Relaxed surfaces of BaO (Fm-3m)

Miller indices refer to the conventional cell with roughly a = 5.6 Å. A slab's termination, or an adsorbate's site, needn't be the most stable one. Unless it was free, the lattice is the bulk crystal's, which may come from another functional.

A (100) slab with CO added as an adsorbate (6 Ba, 1 C and 7 O atoms), relaxed in RPBE with the first 8 atoms held:
14
Lattice="3.9885 3.9885 0 -3.9885 3.9885 0 0 0 21.4406" pbc="T T F"
Ba 0 0 6.705
Ba 0 3.989 6.705
O -1.994 1.994 6.798
O 1.994 1.994 6.798
O 0 0 9.47
Ba -1.994 1.994 9.47
Ba 1.994 1.994 9.47
O 0 3.989 9.47
O -1.694 5.979 12.133
O -1.954 1.984 12.203
Ba -0.061 4.056 12.47
Ba -0.057 7.9 12.481
C 1.848 5.975 13.602
O -1.055 1.99 14.249

A (100) slab with CO added as an adsorbate (6 Ba, 1 C and 7 O atoms), relaxed in RPBE with the first 8 atoms held:
14
Lattice="3.9885 3.9885 0 -3.9885 3.9885 0 0 0 21.4406" pbc="T T F"
Ba 0 0 6.705
Ba 0 3.989 6.705
O -1.994 1.994 6.798
O 1.994 1.994 6.798
O 0 0 9.47
Ba -1.994 1.994 9.47
Ba 1.994 1.994 9.47
O 0 3.989 9.47
O -1.99 2.201 12.146
O 1.991 2.201 12.146
Ba 0 3.947 12.235
Ba 0 7.937 12.264
C -3.959 3.979 15.784
O -3.938 3.947 16.924

A (100) slab (6 Ba and 6 O atoms), relaxed in RPBE with the first 8 atoms held:
12
Lattice="3.9885 3.9885 0 -3.9885 3.9885 0 0 0 21.4406" pbc="T T F"
Ba 0 0 6.705
Ba 0 3.989 6.705
O -1.994 1.994 6.798
O 1.994 1.994 6.798
O 0 0 9.47
Ba -1.994 1.994 9.47
Ba 1.994 1.994 9.47
O 0 3.989 9.47
O -1.995 2.226 12.136
O 1.994 2.223 12.139
Ba -0.001 3.948 12.238
Ba 0.001 7.936 12.238
